Relaxed structures from a DFT study of the fcc Ir(111) / about 10 Å of melt-quenched W2N / fcc Ir(111) junction

They can include metastable forms and reference structures, such as a clean host or a free molecule. Learned potentials proposed many of the starting structures, and made any amorphous part.

The stack (Ir120N20W40), relaxed in r2SCAN under constraints:
180
Lattice="9.4182 0 0 -4.7091 8.1564 0 0 0 44" pbc="T T F"
Ir 3.139 0 6.5
Ir 7.849 0 6.5
Ir 0.785 1.359 6.5
Ir 5.494 1.359 6.5
Ir -1.57 2.719 6.5
Ir 3.139 2.719 6.5
Ir 0.785 4.078 6.5
Ir 5.494 4.078 6.5
Ir -1.57 5.438 6.5
Ir 3.139 5.438 6.5
Ir -3.924 6.797 6.5
Ir 0.785 6.797 6.5
Ir 1.57 0 8.72
Ir 6.279 0 8.72
Ir -0.785 1.359 8.72
Ir 3.924 1.359 8.72
Ir 1.57 2.719 8.72
Ir 6.279 2.719 8.72
Ir -0.785 4.078 8.72
Ir 3.924 4.078 8.72
Ir -3.139 5.438 8.72
Ir 1.57 5.438 8.72
Ir -0.785 6.797 8.72
Ir 3.924 6.797 8.72
Ir 0 0.002 10.91
Ir 4.708 0.01 10.922
Ir 2.355 1.359 10.908
Ir 7.066 1.362 10.906
Ir 0.006 2.714 10.912
Ir 4.709 2.715 10.921
Ir 2.357 4.079 10.92
Ir 7.063 4.075 10.922
Ir -0.001 5.439 10.911
Ir 4.714 5.431 10.92
Ir -2.352 6.798 10.917
Ir 2.355 6.806 10.931
Ir 7.85 0.013 13.145
Ir 0.789 1.359 13.131
Ir 5.509 1.355 13.139
Ir -1.57 2.722 13.144
Ir 3.148 2.724 13.147
Ir 0.792 4.078 13.118
Ir -1.565 5.426 13.133
Ir 3.142 5.444 13.132
Ir 0.789 6.797 13.132
Ir 5.503 6.772 13.128
Ir -1.552 8.148 13.139
Ir 5.501 4.079 13.157
Ir 1.607 0 15.319
Ir 3.877 1.35 15.412
Ir 8.593 1.379 15.352
Ir -0.784 4.039 15.376
Ir 3.921 4.056 15.36
Ir 1.537 5.45 15.379
Ir -0.771 6.781 15.374
Ir 3.988 6.901 15.381
Ir 1.576 2.662 15.476
Ir 6.294 2.721 15.47
Ir 6.269 5.451 15.498
Ir 1.577 8.147 15.488
W 3.131 5.535 17.375
W 0.861 3.978 17.51
W 2.344 1.249 17.58
W 5.331 1.315 17.573
W 5.295 3.993 17.631
W -1.595 5.258 17.612
W 7.825 0.277 17.708
W 0.577 6.843 17.686
W -3.824 6.931 17.737
N 0.436 0.698 18.068
N -1.814 7.338 18.208
N -0.983 3.673 18.626
N 6.147 5.347 18.828
N 3.839 6.889 18.83
N 3.741 4.298 19.047
W 0.242 2.111 19.381
W 4.151 2.369 19.582
W 6.984 2.453 19.67
N 1.153 3.943 19.657
W 2.222 5.681 19.711
N 0.338 6.467 19.768
N 2.223 1.495 19.892
W -1.109 7.964 19.944
W 6.117 0.11 20.417
W 5.186 4.652 20.605
W -0.441 4.687 20.691
W 4.091 7.255 20.816
N -2.341 4.255 20.935
W 1.837 3.201 21.404
W 1.498 0.408 21.537
N 3.878 3.025 21.532
N 6.933 1.771 21.578
N 4.753 0.237 21.97
N 4.143 5.792 22.133
W -0.53 1.947 22.183
N 0.352 5.661 22.199
W 6.759 3.461 22.863
W 2.166 6.051 22.859
W -3.507 6.212 23.042
W 3.524 1.489 23.053
W 6.542 0.519 23.155
W 4.051 4.13 23.236
W -0.716 7.013 23.244
N -2.57 8.095 23.441
N -1.785 5.184 23.454
W 0.031 4.239 23.653
N 5.298 2.334 23.753
W 0.007 0.236 24.107
N 0.101 2.278 24.25
N 3.064 3.009 24.641
W 5.028 0.773 25.45
W 7.75 2.166 25.476
W 2.515 4.805 25.515
W -1.994 4.923 25.496
W -2.282 7.791 25.521
W 1.578 2.149 25.601
W 5.109 3.341 25.582
W 4.935 6.089 25.551
W 0.375 6.245 25.587
W 2.714 7.59 25.578
Ir 6.625 0.806 27.669
Ir -0.404 2.149 27.717
Ir 6.654 3.507 27.687
Ir 4.223 4.813 27.741
Ir -0.459 4.863 27.73
Ir -2.824 6.233 27.672
Ir -0.474 7.605 27.676
Ir 4.26 7.576 27.746
Ir 1.88 0.804 27.793
Ir 4.259 2.12 27.755
Ir 1.876 3.488 27.783
Ir 1.911 6.203 27.757
Ir 0.334 0.768 29.993
Ir 5.059 0.775 29.986
Ir 2.707 2.137 30.015
Ir 7.408 2.138 29.991
Ir 0.328 3.509 29.986
Ir 5.06 3.495 29.988
Ir -2.017 4.868 29.99
Ir 2.698 4.863 30.03
Ir 0.329 6.224 29.991
Ir 5.046 6.207 29.99
Ir -2.008 7.565 30.021
Ir 2.695 7.576 29.989
Ir 3.479 0.78 32.224
Ir 8.191 0.782 32.222
Ir 1.125 2.137 32.235
Ir 5.839 2.133 32.215
Ir -1.226 3.496 32.218
Ir 3.482 3.495 32.222
Ir 1.122 4.855 32.221
Ir 5.835 4.853 32.205
Ir -1.227 6.215 32.224
Ir 3.479 6.222 32.223
Ir -3.588 7.577 32.218
Ir 1.128 7.576 32.207
Ir 1.912 0.779 34.414
Ir 6.621 0.779 34.414
Ir -0.442 2.138 34.414
Ir 4.267 2.138 34.414
Ir 1.912 3.498 34.414
Ir 6.621 3.498 34.414
Ir -0.442 4.857 34.414
Ir 4.267 4.857 34.414
Ir -2.797 6.216 34.414
Ir 1.912 6.216 34.414
Ir -0.442 7.576 34.414
Ir 4.267 7.576 34.414
Ir 0.342 0.779 36.634
Ir 5.052 0.779 36.634
Ir 2.697 2.138 36.634
Ir 7.406 2.138 36.634
Ir 0.342 3.498 36.634
Ir 5.052 3.498 36.634
Ir -2.012 4.857 36.634
Ir 2.697 4.857 36.634
Ir 0.342 6.216 36.634
Ir 5.052 6.216 36.634
Ir -2.012 7.576 36.634
Ir 2.697 7.576 36.634

The stack (Ir120N20W40), relaxed in r2SCAN under constraints:
180
Lattice="9.4182 0 0 -4.7091 8.1564 0 0 0 44" pbc="T T F"
Ir 3.139 0 6.5
Ir 7.849 0 6.5
Ir 0.785 1.359 6.5
Ir 5.494 1.359 6.5
Ir -1.57 2.719 6.5
Ir 3.139 2.719 6.5
Ir 0.785 4.078 6.5
Ir 5.494 4.078 6.5
Ir -1.57 5.438 6.5
Ir 3.139 5.438 6.5
Ir -3.924 6.797 6.5
Ir 0.785 6.797 6.5
Ir 1.57 0 8.72
Ir 6.279 0 8.72
Ir -0.785 1.359 8.72
Ir 3.924 1.359 8.72
Ir 1.57 2.719 8.72
Ir 6.279 2.719 8.72
Ir -0.785 4.078 8.72
Ir 3.924 4.078 8.72
Ir -3.139 5.438 8.72
Ir 1.57 5.438 8.72
Ir -0.785 6.797 8.72
Ir 3.924 6.797 8.72
Ir 2.356 1.358 10.912
Ir 7.066 1.362 10.917
Ir 0.005 2.716 10.921
Ir 4.714 2.721 10.911
Ir -2.351 4.083 10.916
Ir 2.351 4.083 10.909
Ir -0.003 5.43 10.929
Ir 4.709 5.439 10.897
Ir -2.348 6.796 10.916
Ir 2.353 6.788 10.919
Ir -4.697 8.15 10.919
Ir -0.004 8.15 10.924
Ir 7.83 0.004 13.096
Ir 0.781 1.366 13.142
Ir 5.498 1.353 13.114
Ir -1.558 2.72 13.131
Ir 3.115 2.704 13.125
Ir 5.502 4.08 13.122
Ir 3.131 5.428 13.112
Ir -3.913 6.802 13.146
Ir -1.566 8.153 13.144
Ir 0.769 4.074 13.167
Ir -1.578 5.437 13.194
Ir 0.775 6.785 13.152
Ir 6.304 2.755 15.334
Ir 3.93 4.053 15.283
Ir 3.944 6.859 15.281
Ir 1.582 0.002 15.397
Ir -0.772 1.367 15.43
Ir 3.914 1.394 15.392
Ir 1.6 2.731 15.446
Ir 6.208 5.438 15.425
Ir 1.602 8.111 15.409
Ir -0.773 4.109 15.547
Ir 1.583 5.394 15.484
Ir -0.78 6.816 15.492
W 5.533 1.441 17.4
W 3.44 5.415 17.413
N 5.497 5.434 17.477
W 3.143 0.11 17.634
W 0.796 1.371 17.599
W -1.51 2.772 17.593
W 0.858 6.742 17.626
W 3.275 8.114 17.601
W -1.791 5.527 17.728
W 0.871 4.033 17.803
N 6.136 2.918 18.592
N 4.126 1.446 18.794
N 2.757 4.027 18.78
N 6.408 0.049 18.936
N -0.738 6.881 18.873
W -3.968 6.969 18.865
W 4.88 4.354 19.292
N 1.792 0.455 19.385
N -2.67 5.34 19.599
W 2.63 2.315 19.741
W -1.152 4.068 20.102
W 5.644 1.752 20.24
W 0.084 1.399 20.311
W 0.537 7.22 20.419
N 7.66 2.124 20.507
W 1.384 4.606 20.477
W 3.217 6.958 20.484
N 3.706 5.108 21.022
W -2.423 7.891 21.234
W 5.776 5.535 21.401
W 4.059 3.387 21.929
N -0.734 7.194 22.042
N -1.967 4.465 22.086
W 7.357 0.956 22.238
N 5.778 2.304 22.245
N -0.13 1.792 22.529
N 3.132 7.096 22.531
W 1.917 2.022 22.723
W -0.148 3.996 22.808
W 4.649 0.77 22.936
W 1.221 6.634 22.984
W -4.349 7.778 22.99
W -1.949 6.17 23.394
N 3.027 3.508 23.759
W 6.445 3.568 23.757
W 3.853 5.522 24.008
N 0.77 4.962 24.248
N 3.215 1.034 24.256
W -0.512 1.992 24.54
N 5.082 4.288 25.072
W 1.619 0.694 25.425
W 1.69 3.531 25.357
W -0.681 7.616 25.444
W 6.422 1.089 25.496
W 4.122 2.481 25.452
N 7.4 2.934 25.541
W -0.896 4.692 25.472
W -3.364 6.027 25.539
W 1.649 6.263 25.573
W 3.891 7.644 25.613
Ir 0.762 2.136 27.505
Ir 3.135 0.802 27.615
Ir 0.78 4.832 27.638
Ir -1.584 6.215 27.588
Ir 0.768 7.614 27.64
Ir -1.619 3.465 27.731
Ir 3.105 3.503 27.709
Ir -3.938 7.579 27.685
Ir 7.812 0.775 27.816
Ir 5.458 2.131 27.77
Ir 5.45 4.847 27.827
Ir 3.117 6.221 27.772
Ir 2.321 2.146 29.935
Ir -0.033 3.495 29.943
Ir -0.007 0.789 29.987
Ir 4.688 0.791 29.981
Ir 7.044 2.14 30.024
Ir 4.681 3.491 30.024
Ir 2.33 4.849 29.996
Ir -2.372 4.855 29.956
Ir -0.021 6.221 29.956
Ir 4.705 6.206 30.003
Ir -2.36 7.586 29.97
Ir 2.343 7.569 29.988
Ir 1.556 0.783 32.191
Ir 6.26 0.767 32.201
Ir -0.799 2.136 32.203
Ir 3.887 2.132 32.196
Ir 1.534 3.498 32.189
Ir 6.259 3.497 32.212
Ir -0.81 4.861 32.181
Ir 3.898 4.855 32.213
Ir -3.146 6.216 32.193
Ir 1.543 6.219 32.192
Ir -0.803 7.58 32.185
Ir 3.914 7.569 32.195
Ir 3.117 0.778 34.392
Ir 7.826 0.778 34.392
Ir 0.762 2.138 34.392
Ir 5.471 2.138 34.392
Ir -1.593 3.497 34.392
Ir 3.117 3.497 34.392
Ir 0.762 4.857 34.392
Ir 5.471 4.857 34.392
Ir -1.593 6.216 34.392
Ir 3.117 6.216 34.392
Ir -3.947 7.575 34.392
Ir 0.762 7.575 34.392
Ir -0.023 0.778 36.612
Ir 4.686 0.778 36.612
Ir 2.332 2.138 36.612
Ir 7.041 2.138 36.612
Ir -0.023 3.497 36.612
Ir 4.686 3.497 36.612
Ir -2.377 4.857 36.612
Ir 2.332 4.857 36.612
Ir -0.023 6.216 36.612
Ir 4.686 6.216 36.612
Ir -2.377 7.575 36.612
Ir 2.332 7.575 36.612

The stack (Ir120N20W40), relaxed in r2SCAN under constraints:
180
Lattice="9.4182 0 0 -4.7091 8.1564 0 0 0 44" pbc="T T F"
Ir 3.139 0 6.5
Ir 7.849 0 6.5
Ir 0.785 1.359 6.5
Ir 5.494 1.359 6.5
Ir -1.57 2.719 6.5
Ir 3.139 2.719 6.5
Ir 0.785 4.078 6.5
Ir 5.494 4.078 6.5
Ir -1.57 5.438 6.5
Ir 3.139 5.438 6.5
Ir -3.924 6.797 6.5
Ir 0.785 6.797 6.5
Ir 1.57 0 8.72
Ir 6.279 0 8.72
Ir -0.785 1.359 8.72
Ir 3.924 1.359 8.72
Ir 1.57 2.719 8.72
Ir 6.279 2.719 8.72
Ir -0.785 4.078 8.72
Ir 3.924 4.078 8.72
Ir -3.139 5.438 8.72
Ir 1.57 5.438 8.72
Ir -0.785 6.797 8.72
Ir 3.924 6.797 8.72
Ir 2.358 1.354 10.9
Ir 7.06 1.356 10.916
Ir -0.001 2.715 10.913
Ir 4.711 2.716 10.919
Ir -2.352 4.085 10.921
Ir 2.364 4.08 10.915
Ir 0 5.443 10.917
Ir 4.709 5.431 10.903
Ir -2.349 6.798 10.914
Ir 2.353 6.801 10.933
Ir -4.708 8.155 10.913
Ir 0.001 8.153 10.917
Ir 7.836 0.003 13.15
Ir 5.492 1.35 13.149
Ir 0.783 1.359 13.117
Ir 3.146 2.731 13.133
Ir 7.835 2.721 13.131
Ir 0.764 4.086 13.096
Ir 5.5 4.091 13.146
Ir 3.142 5.451 13.138
Ir 5.478 6.773 13.099
Ir -1.564 8.146 13.15
Ir -1.571 5.439 13.161
Ir 0.79 6.795 13.173
Ir 3.879 1.356 15.341
Ir 1.585 2.775 15.314
Ir -3.125 8.086 15.298
Ir -0.773 1.365 15.357
Ir 6.262 2.739 15.421
Ir -0.756 4.074 15.419
Ir 3.934 4.075 15.38
Ir 1.568 5.405 15.447
Ir -3.12 5.451 15.52
Ir -0.759 6.817 15.481
Ir 3.981 6.858 15.472
Ir 1.618 8.139 15.502
W 1.547 1.251 17.375
N 3.463 1.52 17.367
W 3.252 5.394 17.484
W 5.42 1.391 17.591
W 7.72 2.841 17.56
W 5.41 4.056 17.65
W 0.901 6.735 17.648
W 8.137 0.189 17.716
W 0.831 3.976 17.69
W -1.504 5.418 17.689
W -3.717 6.803 17.864
N -0.106 1.894 18.191
W -1.184 7.967 18.607
N 2.478 6.939 18.951
N 3.813 4.045 19.086
N 1.548 3.127 19.407
N 4.622 1.335 19.527
N -2.551 5.904 19.583
W 2.182 5.088 19.908
W 6.078 0.138 20.117
W 0.157 1.678 20.143
W 7.134 3.587 20.199
W 5.085 5.018 20.349
W -0.525 5.902 20.313
W 3.9 7.397 20.323
W 3.069 2.349 20.368
W -2.842 7.785 20.639
N 6.633 1.895 21.176
N 1.021 4.956 21.496
N 4.436 3.302 21.648
N -1.584 4.877 21.744
N 3.103 0.776 21.889
N -0.157 2.496 21.929
W 7.952 0.979 22.447
W 1.53 6.763 22.375
W 2.72 4.149 22.487
W 5.217 1.429 22.642
W 1.479 1.62 22.817
W 4.8 6.82 22.81
W -1.54 6.883 22.753
W 6.17 4.533 22.881
W -0.131 4.181 23.12
N 0.183 7.737 23.445
N 4.257 5.016 23.513
N 3 7.598 23.815
N 5.984 2.73 23.931
N 1.452 5.235 23.926
N 2.96 2.593 24.019
N -1.569 5.261 24.13
W 6.88 1.15 25.285
W 4.517 7.955 25.295
W 2.184 1.128 25.405
W -0.179 2.476 25.357
W 4.538 2.512 25.413
W 2.05 3.891 25.387
W 6.998 3.865 25.428
W 2.075 6.529 25.423
W -2.501 6.559 25.406
W -0.183 7.909 25.406
W 4.518 5.248 25.465
Ir 7.659 2.49 27.548
Ir 0.606 1.141 27.562
Ir 5.285 1.143 27.555
Ir 2.929 2.499 27.612
Ir 0.575 3.839 27.578
Ir 5.289 3.865 27.6
Ir -1.775 5.228 27.622
Ir 2.925 5.222 27.584
Ir 0.583 6.595 27.564
Ir 5.282 6.609 27.597
Ir -1.779 7.906 27.599
Ir 2.949 7.952 27.569
Ir 3.726 1.141 29.884
Ir 8.428 1.139 29.887
Ir 1.357 2.509 29.868
Ir 6.084 2.492 29.888
Ir -0.988 3.855 29.883
Ir 3.723 3.857 29.891
Ir 1.358 5.215 29.886
Ir 6.09 5.218 29.878
Ir -0.98 6.573 29.899
Ir 3.718 6.579 29.886
Ir -3.339 7.939 29.899
Ir 1.365 7.922 29.862
Ir 2.152 1.146 32.093
Ir 6.862 1.132 32.095
Ir -0.201 2.495 32.1
Ir 4.512 2.497 32.102
Ir 2.158 3.856 32.102
Ir 6.861 3.856 32.102
Ir -0.201 5.216 32.104
Ir 4.514 5.218 32.094
Ir -2.558 6.58 32.107
Ir 2.158 6.575 32.099
Ir -0.198 7.94 32.1
Ir 4.509 7.936 32.103
Ir 0.587 1.139 34.293
Ir 5.296 1.139 34.293
Ir 2.941 2.498 34.293
Ir 7.65 2.498 34.293
Ir 0.587 3.858 34.293
Ir 5.296 3.858 34.293
Ir -1.768 5.217 34.293
Ir 2.941 5.217 34.293
Ir 0.587 6.577 34.293
Ir 5.296 6.577 34.293
Ir -1.768 7.936 34.293
Ir 2.941 7.936 34.293
Ir 3.726 1.139 36.513
Ir 8.435 1.139 36.513
Ir 1.372 2.498 36.513
Ir 6.081 2.498 36.513
Ir -0.983 3.858 36.513
Ir 3.726 3.858 36.513
Ir 1.372 5.217 36.513
Ir 6.081 5.217 36.513
Ir -0.983 6.577 36.513
Ir 3.726 6.577 36.513
Ir -3.338 7.936 36.513
Ir 1.372 7.936 36.513

One of the parted halves (Ir72N20W40), relaxed in r2SCAN with the first 24 atoms held:
132
Lattice="9.4182 0 0 -4.7091 8.1564 0 0 0 44" pbc="T T F"
Ir 3.139 0 6.5
Ir 7.849 0 6.5
Ir 0.785 1.359 6.5
Ir 5.494 1.359 6.5
Ir -1.57 2.719 6.5
Ir 3.139 2.719 6.5
Ir 0.785 4.078 6.5
Ir 5.494 4.078 6.5
Ir -1.57 5.438 6.5
Ir 3.139 5.438 6.5
Ir -3.924 6.797 6.5
Ir 0.785 6.797 6.5
Ir 1.57 0 8.72
Ir 6.279 0 8.72
Ir -0.785 1.359 8.72
Ir 3.924 1.359 8.72
Ir 1.57 2.719 8.72
Ir 6.279 2.719 8.72
Ir -0.785 4.078 8.72
Ir 3.924 4.078 8.72
Ir -3.139 5.438 8.72
Ir 1.57 5.438 8.72
Ir -0.785 6.797 8.72
Ir 3.924 6.797 8.72
Ir 0 0.003 10.909
Ir 4.708 0.011 10.921
Ir 2.354 1.36 10.908
Ir 7.065 1.363 10.905
Ir 0.006 2.715 10.911
Ir 4.709 2.716 10.921
Ir 2.356 4.08 10.919
Ir 7.062 4.076 10.922
Ir -0.001 5.44 10.911
Ir 4.713 5.432 10.92
Ir -2.352 6.799 10.916
Ir 2.355 6.807 10.931
Ir 7.849 0.015 13.144
Ir 0.788 1.361 13.13
Ir 5.508 1.357 13.139
Ir -1.571 2.724 13.143
Ir 3.148 2.725 13.146
Ir 0.792 4.08 13.117
Ir -1.565 5.428 13.131
Ir 3.141 5.446 13.13
Ir 0.788 6.799 13.132
Ir 5.502 6.774 13.127
Ir -1.552 8.15 13.137
Ir 5.501 4.081 13.156
Ir 1.607 0.004 15.317
Ir 8.591 1.384 15.35
Ir 3.876 1.354 15.411
Ir -0.784 4.043 15.374
Ir 3.92 4.061 15.358
Ir 1.536 5.455 15.377
Ir -0.772 6.785 15.371
Ir 3.989 6.907 15.379
Ir 1.575 2.668 15.476
Ir 6.293 2.727 15.47
Ir -3.15 5.455 15.497
Ir 1.576 8.152 15.489
W 3.129 5.545 17.371
W 0.863 3.986 17.509
W 2.342 1.258 17.579
W 5.329 1.327 17.574
W 5.292 4.003 17.631
W -1.595 5.262 17.61
W 7.824 0.286 17.708
W -3.823 6.939 17.732
W 0.567 6.855 17.69
N 0.436 0.707 18.067
N -1.807 7.344 18.205
N -0.98 3.682 18.628
N 6.147 5.355 18.825
N 3.839 6.897 18.823
N 3.738 4.309 19.048
W 0.244 2.121 19.382
W 4.148 2.381 19.583
W 6.982 2.464 19.666
N 1.157 3.953 19.659
W 2.22 5.695 19.705
N 0.333 6.474 19.769
N 2.223 1.507 19.895
W -1.111 7.978 19.942
W 6.112 0.122 20.414
W 5.189 4.67 20.608
W -0.435 4.691 20.693
W 4.092 7.271 20.803
N -2.337 4.26 20.93
W 1.84 3.211 21.411
W 1.488 0.43 21.543
N 3.885 3.053 21.53
N 6.919 1.787 21.574
N 4.743 0.25 21.966
N 4.132 5.818 22.13
W -0.543 1.96 22.179
N 0.345 5.673 22.205
W 6.753 3.476 22.857
W 2.158 6.076 22.854
W -3.511 6.242 23.015
W 6.533 0.524 23.143
W 3.537 1.504 23.06
W 4.038 4.156 23.237
W -0.727 7.023 23.243
N -1.798 5.208 23.443
N -2.571 8.127 23.448
W 0.027 4.255 23.66
N 5.3 2.352 23.758
W 0.034 0.277 24.121
N 0.093 2.306 24.256
N 3.099 3.05 24.689
W 5.059 0.827 25.473
W 7.708 2.216 25.465
W -1.975 4.98 25.496
W -2.268 7.855 25.532
W 1.557 2.222 25.619
W 5.078 3.401 25.597
W 2.516 4.847 25.553
W 4.957 6.129 25.569
W 0.411 6.308 25.571
W 2.734 7.638 25.598
Ir 6.648 0.871 27.615
Ir -0.39 2.204 27.594
Ir 6.678 3.55 27.607
Ir -0.439 4.921 27.62
Ir -2.787 6.273 27.615
Ir -0.447 7.643 27.607
Ir 1.91 0.846 27.722
Ir 4.282 2.17 27.69
Ir 1.907 3.547 27.738
Ir 4.247 4.886 27.702
Ir 1.946 6.271 27.714
Ir 4.284 7.611 27.67

One of the parted halves (Ir72N20W40), relaxed in r2SCAN with the first 24 atoms held:
132
Lattice="9.4182 0 0 -4.7091 8.1564 0 0 0 44" pbc="T T F"
Ir 3.139 0 6.5
Ir 7.849 0 6.5
Ir 0.785 1.359 6.5
Ir 5.494 1.359 6.5
Ir -1.57 2.719 6.5
Ir 3.139 2.719 6.5
Ir 0.785 4.078 6.5
Ir 5.494 4.078 6.5
Ir -1.57 5.438 6.5
Ir 3.139 5.438 6.5
Ir -3.924 6.797 6.5
Ir 0.785 6.797 6.5
Ir 1.57 0 8.72
Ir 6.279 0 8.72
Ir -0.785 1.359 8.72
Ir 3.924 1.359 8.72
Ir 1.57 2.719 8.72
Ir 6.279 2.719 8.72
Ir -0.785 4.078 8.72
Ir 3.924 4.078 8.72
Ir -3.139 5.438 8.72
Ir 1.57 5.438 8.72
Ir -0.785 6.797 8.72
Ir 3.924 6.797 8.72
Ir 2.358 1.354 10.9
Ir 7.061 1.355 10.915
Ir -0.001 2.714 10.913
Ir 4.711 2.715 10.919
Ir -2.351 4.084 10.921
Ir 2.364 4.079 10.915
Ir 0 5.443 10.917
Ir 4.709 5.43 10.903
Ir -2.349 6.798 10.914
Ir 2.353 6.8 10.932
Ir -4.707 8.155 10.913
Ir 0.001 8.152 10.917
Ir 7.837 0.001 13.149
Ir 5.493 1.349 13.148
Ir 0.784 1.358 13.116
Ir 3.147 2.73 13.132
Ir 7.836 2.72 13.13
Ir 0.765 4.084 13.096
Ir 5.502 4.09 13.145
Ir 3.143 5.45 13.137
Ir 5.479 6.772 13.099
Ir -1.562 8.145 13.149
Ir -1.57 5.438 13.161
Ir 0.791 6.793 13.172
Ir 3.882 1.354 15.341
Ir 1.587 2.772 15.314
Ir -3.122 8.084 15.297
Ir -0.77 1.363 15.357
Ir 6.265 2.736 15.421
Ir -0.752 4.071 15.419
Ir 3.937 4.072 15.377
Ir 1.57 5.402 15.445
Ir -3.116 5.449 15.519
Ir -0.757 6.815 15.481
Ir 3.984 6.856 15.47
Ir 1.621 8.136 15.501
W 1.551 1.249 17.376
N 3.468 1.518 17.368
W 3.256 5.39 17.48
W 5.427 1.386 17.59
W 7.726 2.835 17.559
W 5.415 4.052 17.646
W 0.909 6.732 17.646
W 8.144 0.184 17.716
W 0.835 3.972 17.692
W -1.498 5.414 17.686
W -3.711 6.799 17.863
N -0.101 1.89 18.197
W -1.176 7.962 18.604
N 2.488 6.933 18.951
N 3.819 4.043 19.084
N 1.555 3.123 19.41
N 4.63 1.328 19.528
N -2.543 5.902 19.58
W 2.189 5.086 19.908
W 6.086 0.127 20.118
W 0.166 1.674 20.151
W 7.138 3.579 20.204
W 5.094 5.014 20.344
W -0.515 5.895 20.309
W 3.912 7.394 20.323
W 3.077 2.343 20.366
W -2.834 7.776 20.637
N 6.645 1.88 21.184
N 1.039 4.95 21.502
N 4.45 3.297 21.643
N -1.575 4.867 21.737
N 3.112 0.765 21.885
N -0.143 2.49 21.939
W 1.534 6.76 22.382
W 7.964 0.974 22.461
W 2.735 4.142 22.49
W 5.219 1.43 22.639
W -1.533 6.869 22.741
W 1.497 1.617 22.822
W 4.799 6.816 22.803
W 6.171 4.519 22.869
W -0.124 4.189 23.12
N 0.178 7.735 23.445
N 4.274 5.005 23.521
N 3.018 7.575 23.81
N 5.99 2.713 23.916
N 1.447 5.228 23.942
N 2.994 2.583 24.006
N -1.565 5.243 24.126
W 6.904 1.14 25.324
W -0.157 2.453 25.33
W 4.549 7.935 25.336
W 2.197 1.123 25.425
W 4.567 2.507 25.445
W 2.088 3.887 25.385
W 6.998 3.852 25.431
W 2.108 6.521 25.431
W -2.5 6.558 25.405
W -0.16 7.907 25.408
W 4.537 5.218 25.479
Ir 0.573 3.86 27.44
Ir 0.624 1.146 27.503
Ir 5.32 1.119 27.505
Ir 7.677 2.463 27.473
Ir -1.725 5.219 27.516
Ir 2.958 5.206 27.536
Ir 0.587 6.558 27.477
Ir 5.307 6.601 27.548
Ir -1.758 7.904 27.527
Ir 2.957 7.934 27.497
Ir 2.941 2.494 27.556
Ir 5.325 3.86 27.564

One of the parted halves (Ir48), relaxed in r2SCAN with the first 24 atoms held:
48
Lattice="9.4182 0 0 -4.7091 8.1564 0 0 0 44" pbc="T T F"
Ir 0.587 1.139 34.293
Ir 5.296 1.139 34.293
Ir 2.941 2.498 34.293
Ir 7.65 2.498 34.293
Ir 0.587 3.858 34.293
Ir 5.296 3.858 34.293
Ir -1.768 5.217 34.293
Ir 2.941 5.217 34.293
Ir 0.587 6.577 34.293
Ir 5.296 6.577 34.293
Ir -1.768 7.936 34.293
Ir 2.941 7.936 34.293
Ir 3.726 1.139 36.513
Ir 8.435 1.139 36.513
Ir 1.372 2.498 36.513
Ir 6.081 2.498 36.513
Ir -0.983 3.858 36.513
Ir 3.726 3.858 36.513
Ir 1.372 5.217 36.513
Ir 6.081 5.217 36.513
Ir -0.983 6.577 36.513
Ir 3.726 6.577 36.513
Ir -3.338 7.936 36.513
Ir 1.372 7.936 36.513
Ir 3.726 1.139 29.93
Ir 8.436 1.139 29.93
Ir 1.372 2.498 29.93
Ir 6.081 2.498 29.93
Ir -0.983 3.858 29.93
Ir 3.726 3.858 29.931
Ir 1.372 5.217 29.931
Ir 6.081 5.217 29.931
Ir -0.983 6.577 29.931
Ir 3.726 6.576 29.93
Ir -3.337 7.936 29.931
Ir 1.372 7.936 29.93
Ir 2.154 1.139 32.11
Ir 6.862 1.139 32.11
Ir -0.201 2.498 32.11
Ir 4.508 2.498 32.11
Ir 2.154 3.858 32.11
Ir 6.863 3.858 32.11
Ir -0.201 5.217 32.11
Ir 4.508 5.217 32.11
Ir -2.556 6.576 32.11
Ir 2.154 6.577 32.11
Ir -0.201 7.936 32.11
Ir 4.508 7.936 32.11
